Relaxed structures: Pnma CsPbBr3(010) on Pna21 CdP2(100)

2 cells of CsPbBr3(010) on 5 of CdP2(100), with [10-1] along [012]; the film is strained by +4.0% and +0.3% in the plane and −1.1% along its normal. The learned potential PET-MAD placed the film on the substrate, for up to three pairs of terminations. DFT then relaxed up to 6 Å on each side of the interface, with the rest of the substrate held and the rest of the film rigid, and the same atoms of each slab alone.

The interface (48 Br, 40 Cd, 16 Cs, 80 P and 16 Pb atoms), relaxed in r2SCAN+rVV10:
200
Lattice="-10.3401 5.4024 0 -5.1701 -10.8047 0 0 0 53.76" pbc="T T F"
P -5.818 -8.306 6.603
P -10.988 -2.904 6.603
P -5.818 -2.904 6.603
P -10.988 2.499 6.603
P -5.818 2.499 6.603
Cd -12.715 -4.758 6.888
Cd -7.545 -4.758 6.888
Cd -2.375 -4.758 6.888
Cd -7.545 0.645 6.888
Cd -2.375 0.645 6.888
P -12.099 -6.962 7.895
P -6.929 -6.962 7.895
P -12.099 -1.56 7.895
P -6.929 -1.56 7.895
P -1.759 -1.56 7.895
P -4.46 -9.308 8.047
P -9.63 -3.906 8.047
P -4.46 -3.906 8.047
P -9.63 1.497 8.047
P -4.46 1.497 8.047
P -8.552 -7.787 9.153
P -13.722 -2.385 9.153
P -8.552 -2.385 9.153
P -3.382 -2.385 9.153
P -8.552 3.017 9.153
Cd -10.326 -5.959 9.494
Cd -5.156 -5.959 9.494
Cd -10.326 -0.557 9.494
Cd -5.156 -0.557 9.494
Cd -10.326 4.845 9.494
Cd -7.752 -8.645 11.387
Cd -12.922 -3.242 11.387
Cd -7.752 -3.242 11.387
Cd -2.582 -3.242 11.387
Cd -7.752 2.16 11.387
P -11.135 -5.085 11.722
P -5.965 -5.085 11.722
P -11.135 0.318 11.722
P -5.965 0.318 11.722
P -0.795 0.318 11.722
P -12.153 -6.628 12.846
P -6.983 -6.628 12.846
P -12.153 -1.226 12.846
P -6.983 -1.226 12.846
P -1.813 -1.226 12.846
P -14.738 -4.176 12.97
P -9.568 -4.176 12.97
P -4.398 -4.176 12.97
P -9.568 1.226 12.97
P -4.398 1.226 12.97
P -13.72 -5.72 14.094
P -8.55 -5.72 14.094
P -3.38 -5.72 14.094
P -8.55 -0.317 14.094
P -3.38 -0.317 14.094
Cd -10.337 -7.562 14.429
Cd -5.167 -7.562 14.429
Cd -10.337 -2.16 14.429
Cd -5.167 -2.16 14.429
Cd -10.337 3.242 14.429
Cd -12.922 -4.861 16.347
Cd -7.752 -4.861 16.347
Cd -2.582 -4.861 16.347
Cd -7.752 0.541 16.347
Cd -2.582 0.541 16.347
P -5.965 -8.421 16.682
P -11.135 -3.019 16.682
P -5.965 -3.019 16.682
P -11.135 2.384 16.682
P -5.965 2.384 16.682
P -12.153 -6.877 17.805
P -6.983 -6.877 17.805
P -12.153 -1.475 17.805
P -6.983 -1.475 17.805
P -1.813 -1.475 17.805
P -14.738 -3.927 17.93
P -9.568 -3.927 17.93
P -4.398 -3.927 17.93
P -9.568 1.475 17.93
P -4.398 1.475 17.93
P -8.55 -7.786 19.053
P -13.72 -2.384 19.053
P -8.55 -2.384 19.053
P -3.38 -2.384 19.053
P -8.55 3.019 19.053
Cd -10.337 -5.943 19.388
Cd -5.167 -5.944 19.388
Cd -10.337 -0.541 19.388
Cd -5.167 -0.541 19.388
Cd -10.337 4.861 19.388
Cd -7.745 -8.62 21.302
Cd -2.623 -3.283 21.33
Cd -12.962 -3.24 21.329
Cd -7.663 -3.241 21.264
Cd -7.746 2.112 21.253
P -11.155 -5.066 21.604
P -11.191 0.25 21.631
P -5.956 0.321 21.616
P -0.807 0.328 21.627
P -5.885 -5.073 21.684
P -12.184 -6.639 22.688
P -6.993 -6.598 22.742
P -7.025 -1.197 22.744
P -1.857 -1.205 22.736
P -9.51 -4.184 22.786
P -12.169 -1.279 22.827
P -9.537 1.146 22.79
P -14.761 -4.21 22.931
P -4.405 1.253 22.872
P -4.364 -4.206 23.049
P -13.692 -5.736 24.01
P -3.318 -0.213 24.02
P -8.468 -5.601 24.052
Cd -10.08 -2.109 24.142
P -8.411 -0.152 24.116
Cd -10.316 3.147 24.118
Cd -10.285 -7.433 24.179
P -3.298 -5.733 24.178
Cd -5.117 -2.029 24.221
Cd -5.141 -7.553 24.278
Br -6.788 -7.375 26.535
Pb -7.017 -4.35 26.456
Pb -3.641 1.063 26.566
Br -10.309 1.883 26.59
Br -9.637 -3.107 26.701
Pb -12.086 -0.534 26.67
Br -11.12 -7.466 26.794
Pb -13.795 -6.032 26.825
Br -5.614 -1.383 26.881
Br -1.196 -0.198 27.08
Br -13.433 -3.222 27.258
Br -4.017 -4.769 27.753
Cs -7.719 0.476 29.429
Br -7.297 -4.387 29.472
Br -11.141 -0.899 29.594
Br -3.654 1.378 29.583
Br -9.182 3.819 29.666
Cs -5.434 -7.565 29.837
Cs -10.862 -4.729 29.753
Cs -2.505 -2.249 29.781
Br -11.408 -7.461 32.097
Br -3.653 -4.76 32.097
Br -13.522 -3.72 32.135
Br -5.767 -1.018 32.135
Pb -6.529 -3.974 32.521
Pb -11.702 -1.272 32.521
Pb -3.947 1.429 32.521
Pb -9.114 4.13 32.521
Br -7.293 -6.924 32.907
Br -9.404 -3.176 32.943
Br -1.649 -0.475 32.943
Br -9.878 1.18 32.907
Cs -5.218 -8.613 35.427
Cs -10.095 -5.799 35.428
Br -6.003 -3.747 35.429
Cs -2.34 -3.098 35.428
Br -12.272 -1.397 35.429
Cs -7.803 -0.509 35.427
Br -4.517 1.304 35.429
Br -8.588 4.357 35.429
Br -7.294 -6.924 37.949
Br -9.405 -3.178 37.911
Br -1.65 -0.476 37.911
Br -9.879 1.179 37.949
Pb -6.531 -3.971 38.337
Pb -11.702 -1.27 38.335
Pb -3.947 1.431 38.335
Pb -9.116 4.132 38.337
Br -13.523 -3.72 38.719
Br -5.768 -1.019 38.719
Br -11.405 -7.459 38.758
Br -3.65 -4.758 38.758
Cs -5.26 -7.434 41.242
Cs -10.723 -4.841 41.242
Br -7.059 -4.199 41.243
Cs -2.968 -2.14 41.242
Br -11.129 -1.143 41.242
Cs -7.845 0.67 41.242
Br -3.374 1.558 41.242
Br -9.644 3.905 41.243
Br -11.474 -7.486 43.716
Br -3.719 -4.784 43.716
Br -13.455 -3.71 43.8
Br -5.7 -1.008 43.8
Pb -11.742 -1.229 44.249
Pb -3.987 1.472 44.249
Pb -6.546 -3.936 44.259
Pb -9.131 4.167 44.259
Br -7.397 -6.838 44.546
Br -9.982 1.266 44.546
Br -9.391 -3.048 44.598
Br -1.636 -0.347 44.598
Cs -10.332 -5.753 46.742
Cs -2.577 -3.052 46.742
Cs -5.094 -8.45 46.78
Cs -7.679 -0.347 46.78
Br -6.186 -3.71 47.143
Br -12.202 -1.244 47.126
Br -4.446 1.457 47.126
Br -8.771 4.394 47.143

The strained slab of Pnma CsPbBr3(010) alone (48 Br, 16 Cs and 16 Pb atoms), relaxed in r2SCAN+rVV10:
80
Lattice="-10.3401 5.4024 0 -5.1701 -10.8047 0 0 0 34.56" pbc="T T F"
Br -9.358 -2.912 6.966
Br -1.601 -0.222 6.982
Pb -6.617 -3.855 7.238
Br -10.228 1.318 7.214
Br -7.695 -6.66 7.345
Pb -11.726 -1.145 7.26
Pb -3.984 1.535 7.285
Pb -9.196 4.255 7.293
Br -5.553 -1.051 7.672
Br -3.888 -5.04 7.827
Br -13.329 -3.849 7.793
Br -6.475 3.028 7.888
Cs -10.518 -5.004 9.914
Cs -2.897 -2.272 9.941
Br -6.999 -3.908 10.037
Br -11.209 -1.277 10.04
Cs -7.929 0.454 10.032
Cs -5.306 -7.545 10.066
Br -3.395 1.44 10.05
Br -9.672 3.96 10.061
Br -11.406 -7.446 12.574
Br -3.651 -4.744 12.574
Br -13.52 -3.704 12.612
Br -5.765 -1.003 12.612
Pb -6.528 -3.958 12.998
Pb -11.701 -1.256 12.998
Pb -3.946 1.445 12.998
Pb -9.113 4.145 12.998
Br -7.292 -6.908 13.385
Br -9.403 -3.16 13.42
Br -1.648 -0.459 13.42
Br -9.877 1.196 13.385
Cs -5.216 -8.597 15.905
Cs -10.093 -5.784 15.905
Br -6.002 -3.731 15.906
Cs -2.338 -3.083 15.905
Br -12.27 -1.381 15.906
Cs -7.802 -0.493 15.905
Br -4.515 1.32 15.906
Br -8.587 4.373 15.906
Br -7.292 -6.909 18.426
Br -9.404 -3.162 18.388
Br -1.649 -0.461 18.388
Br -9.877 1.195 18.426
Pb -6.529 -3.956 18.814
Pb -11.701 -1.255 18.812
Pb -3.946 1.446 18.812
Pb -9.114 4.148 18.814
Br -11.404 -7.443 19.235
Br -3.649 -4.742 19.235
Br -13.522 -3.705 19.196
Br -5.767 -1.004 19.196
Cs -5.258 -7.418 21.719
Cs -10.722 -4.825 21.72
Br -7.058 -4.183 21.72
Cs -2.967 -2.124 21.72
Br -11.128 -1.127 21.719
Cs -7.843 0.686 21.719
Br -3.373 1.574 21.719
Br -9.643 3.921 21.72
Br -11.473 -7.47 24.193
Br -3.718 -4.769 24.193
Br -13.454 -3.694 24.277
Br -5.699 -0.993 24.277
Pb -6.545 -3.921 24.737
Pb -11.74 -1.213 24.726
Pb -3.985 1.488 24.726
Pb -9.13 4.183 24.737
Br -7.396 -6.822 25.023
Br -9.981 1.281 25.023
Br -9.389 -3.032 25.075
Br -1.634 -0.331 25.075
Cs -10.33 -5.737 27.219
Cs -2.575 -3.036 27.219
Cs -5.092 -8.435 27.257
Cs -7.677 -0.331 27.257
Br -6.184 -3.694 27.621
Br -12.2 -1.229 27.603
Br -4.445 1.473 27.603
Br -8.769 4.41 27.621

The interface (48 Br, 40 Cd, 16 Cs, 80 P and 16 Pb atoms), relaxed in r2SCAN+rVV10:
200
Lattice="-10.3401 5.4024 0 -5.1701 -10.8047 0 0 0 53.76" pbc="T T F"
P -5.818 -8.306 6.539
P -10.988 -2.904 6.539
P -5.818 -2.904 6.539
P -10.988 2.499 6.539
P -5.818 2.499 6.539
Cd -12.715 -4.758 6.824
Cd -7.545 -4.758 6.824
Cd -2.375 -4.758 6.824
Cd -7.545 0.645 6.824
Cd -2.375 0.645 6.824
P -12.099 -6.962 7.831
P -6.929 -6.962 7.831
P -12.099 -1.56 7.831
P -6.929 -1.56 7.831
P -1.759 -1.56 7.831
P -4.46 -9.308 7.983
P -9.63 -3.906 7.983
P -4.46 -3.906 7.983
P -9.63 1.497 7.983
P -4.46 1.497 7.983
P -8.552 -7.787 9.09
P -13.722 -2.385 9.09
P -8.552 -2.385 9.09
P -3.382 -2.385 9.09
P -8.552 3.017 9.09
Cd -10.326 -5.959 9.43
Cd -5.156 -5.959 9.43
Cd -10.326 -0.557 9.43
Cd -5.156 -0.557 9.43
Cd -10.326 4.845 9.43
Cd -7.752 -8.645 11.323
Cd -12.922 -3.242 11.323
Cd -7.752 -3.242 11.323
Cd -2.582 -3.242 11.323
Cd -7.752 2.16 11.323
P -11.135 -5.085 11.658
P -5.965 -5.085 11.658
P -11.135 0.318 11.658
P -5.965 0.318 11.658
P -0.795 0.318 11.658
P -12.153 -6.628 12.782
P -6.983 -6.628 12.782
P -12.153 -1.226 12.782
P -6.983 -1.226 12.782
P -1.813 -1.226 12.782
P -14.738 -4.176 12.906
P -9.568 -4.176 12.906
P -4.398 -4.176 12.906
P -9.568 1.226 12.906
P -4.398 1.226 12.906
P -13.72 -5.72 14.03
P -8.55 -5.72 14.03
P -3.38 -5.72 14.03
P -8.55 -0.317 14.03
P -3.38 -0.317 14.03
Cd -10.337 -7.562 14.365
Cd -5.167 -7.562 14.365
Cd -10.337 -2.16 14.365
Cd -5.167 -2.16 14.365
Cd -10.337 3.242 14.365
Cd -12.922 -4.861 16.283
Cd -7.752 -4.861 16.283
Cd -2.582 -4.861 16.283
Cd -7.752 0.541 16.283
Cd -2.582 0.541 16.283
P -5.965 -8.421 16.618
P -11.135 -3.019 16.618
P -5.965 -3.019 16.618
P -11.135 2.384 16.618
P -5.965 2.384 16.618
P -12.153 -6.877 17.741
P -6.983 -6.877 17.741
P -12.153 -1.475 17.741
P -6.983 -1.475 17.741
P -1.813 -1.475 17.741
P -14.738 -3.927 17.866
P -9.568 -3.927 17.866
P -4.398 -3.927 17.866
P -9.568 1.475 17.866
P -4.398 1.475 17.866
P -8.55 -7.786 18.989
P -13.72 -2.384 18.989
P -8.55 -2.384 18.989
P -3.38 -2.384 18.989
P -8.55 3.019 18.989
Cd -10.337 -5.943 19.324
Cd -5.167 -5.944 19.324
Cd -10.337 -0.541 19.324
Cd -5.167 -0.541 19.324
Cd -10.337 4.861 19.324
Cd -7.761 -8.616 21.241
Cd -7.745 -3.314 21.216
Cd -2.537 -3.267 21.222
Cd -12.885 -3.216 21.242
Cd -7.808 2.166 21.264
P -6.007 0.34 21.544
P -0.809 0.356 21.537
P -11.124 -5.088 21.561
P -5.963 -5.146 21.608
P -11.095 0.308 21.613
P -7.081 -1.202 22.635
P -12.233 -6.585 22.661
P -12.16 -1.203 22.747
P -1.866 -1.166 22.658
P -7.015 -6.659 22.768
P -9.503 -4.288 22.831
P -4.343 -4.252 22.822
P -14.712 -4.182 22.786
P -4.403 1.228 22.8
P -9.542 1.191 22.928
Cd -4.925 -1.986 23.7
Cd -4.947 -7.468 24.037
P -13.615 -5.56 24.033
Cd -10.143 -2.166 24.018
Cd -10.228 3.398 24.046
Cd -10.342 -7.505 24.077
P -8.462 -5.68 24.141
P -3.21 -5.568 24.125
P -8.417 -0.243 24.111
P -3.265 -0.136 24.053
Br -6.647 2.242 26.466
Cs -6.076 -4.015 26.572
Br -9.908 -3.299 26.668
Br -1.039 -1.566 26.657
Br -5.058 -7.63 26.81
Cs -8.256 -8.969 27.038
Cs -10.435 0.335 27.015
Cs -13.301 -5.406 27.471
Br -4.7 -0.718 29.025
Br -2.877 -4.347 29.194
Pb -6.751 1.471 29.441
Br -10.31 -6.897 29.511
Pb -1.864 -1.553 29.517
Pb -4.503 -6.858 29.643
Pb -9.568 -3.84 29.576
Br -12.307 -2.902 29.709
Br -6.81 -5.009 30.001
Br -8.575 -1.087 29.958
Br -9.34 2.921 30.014
Br -6.064 -9.471 30.073
Cs -8.267 -7.622 32.477
Br -3.798 -6.734 32.479
Cs -13.73 -5.033 32.478
Br -10.066 -4.385 32.479
Cs -5.975 -2.332 32.478
Br -2.311 -1.684 32.479
Cs -10.852 0.481 32.477
Br -6.383 1.369 32.479
Br -6.191 -9.311 34.999
Br -6.664 -4.954 34.961
Br -8.776 -1.207 34.999
Br -9.249 3.15 34.961
Pb -4.367 -6.861 35.385
Pb -9.539 -4.16 35.387
Pb -1.784 -1.459 35.387
Pb -6.952 1.243 35.385
Br -10.301 -7.112 35.769
Br -2.546 -4.411 35.769
Br -12.419 -3.374 35.808
Br -4.664 -0.673 35.808
Cs -8.225 -8.801 38.292
Br -4.94 -6.989 38.292
Cs -13.101 -5.992 38.292
Br -9.01 -3.933 38.293
Cs -5.346 -3.291 38.292
Br -1.255 -1.232 38.293
Cs -10.81 -0.698 38.292
Br -7.525 1.115 38.292
Br -10.303 -7.113 40.813
Br -2.548 -4.412 40.813
Br -12.417 -3.371 40.775
Br -4.662 -0.67 40.775
Pb -4.367 -6.86 41.199
Pb -9.54 -4.157 41.2
Pb -1.785 -1.456 41.2
Pb -6.952 1.244 41.199
Br -6.191 -9.311 41.586
Br -6.665 -4.956 41.621
Br -8.776 -1.208 41.586
Br -9.25 3.148 41.621
Cs -8.326 -7.803 44.158
Br -3.821 -6.876 44.175
Br -10.064 -4.242 44.173
Br -2.309 -1.541 44.173
Cs -10.911 0.301 44.158
Br -6.405 1.228 44.175
Cs -13.602 -5.2 44.256
Cs -5.847 -2.499 44.256
Br -6.883 -5.246 46.352
Br -9.468 2.857 46.352
Br -5.98 -9.402 46.463
Br -8.565 -1.299 46.463
Br -10.645 -6.938 46.945
Br -2.89 -4.237 46.945
Pb -4.394 -6.779 46.956
Pb -9.617 -4.07 46.966
Pb -1.862 -1.369 46.966
Pb -6.979 1.324 46.956
Br -12.367 -3.137 47.25
Br -4.612 -0.436 47.25

The strained slab of Pnma CsPbBr3(010) alone (48 Br, 16 Cs and 16 Pb atoms), relaxed in r2SCAN+rVV10:
80
Lattice="-10.3401 5.4024 0 -5.1701 -10.8047 0 0 0 34.56" pbc="T T F"
Br -4.929 -6.889 6.975
Br -9.163 -3.873 6.959
Br -1.447 -1.257 6.952
Br -7.421 1.284 6.965
Cs -8.119 -8.688 7.376
Cs -13.405 -5.956 7.439
Cs -5.599 -3.299 7.414
Cs -10.616 -0.495 7.387
Br -12.36 -3.204 9.48
Br -4.621 -0.548 9.502
Br -10.441 -7.029 9.566
Br -2.691 -4.361 9.561
Pb -9.545 -4.145 9.846
Pb -1.806 -1.481 9.85
Pb -4.41 -6.871 9.852
Pb -6.97 1.256 9.857
Br -6.062 -9.385 10.283
Br -8.637 -1.248 10.303
Br -6.748 -5.063 10.391
Br -9.341 3.022 10.383
Cs -8.26 -7.66 12.842
Br -3.791 -6.772 12.843
Cs -13.723 -5.071 12.842
Br -10.06 -4.423 12.844
Cs -5.968 -2.37 12.842
Br -2.305 -1.722 12.844
Cs -10.845 0.443 12.842
Br -6.376 1.331 12.843
Br -6.658 -4.992 15.326
Br -9.243 3.112 15.326
Br -6.184 -9.349 15.363
Br -8.769 -1.245 15.363
Pb -4.361 -6.899 15.749
Pb -6.946 1.205 15.749
Pb -9.533 -4.198 15.752
Pb -1.777 -1.497 15.752
Br -10.295 -7.15 16.134
Br -2.539 -4.449 16.134
Br -12.413 -3.411 16.173
Br -4.658 -0.71 16.173
Cs -8.219 -8.839 18.657
Br -4.934 -7.027 18.657
Cs -13.095 -6.03 18.657
Br -9.004 -3.971 18.658
Cs -5.34 -3.328 18.657
Br -1.249 -1.27 18.658
Cs -10.803 -0.736 18.657
Br -7.519 1.077 18.657
Br -12.411 -3.409 21.14
Br -4.655 -0.708 21.14
Br -10.296 -7.151 21.178
Br -2.541 -4.45 21.178
Pb -4.361 -6.897 21.564
Pb -9.534 -4.195 21.564
Pb -1.779 -1.494 21.564
Pb -6.946 1.206 21.564
Br -6.185 -9.349 21.951
Br -6.659 -4.993 21.986
Br -8.77 -1.246 21.951
Br -9.244 3.11 21.986
Cs -8.319 -7.84 24.522
Br -3.814 -6.913 24.539
Br -10.058 -4.28 24.538
Br -2.303 -1.579 24.538
Cs -10.905 0.263 24.522
Br -6.399 1.19 24.539
Cs -13.595 -5.238 24.621
Cs -5.84 -2.536 24.621
Br -6.876 -5.284 26.717
Br -9.461 2.82 26.717
Br -5.974 -9.44 26.827
Br -8.559 -1.336 26.827
Br -10.639 -6.976 27.309
Pb -4.388 -6.817 27.321
Br -2.884 -4.274 27.309
Pb -9.611 -4.108 27.331
Pb -1.856 -1.406 27.331
Pb -6.973 1.286 27.321
Br -12.36 -3.175 27.614
Br -4.605 -0.474 27.614
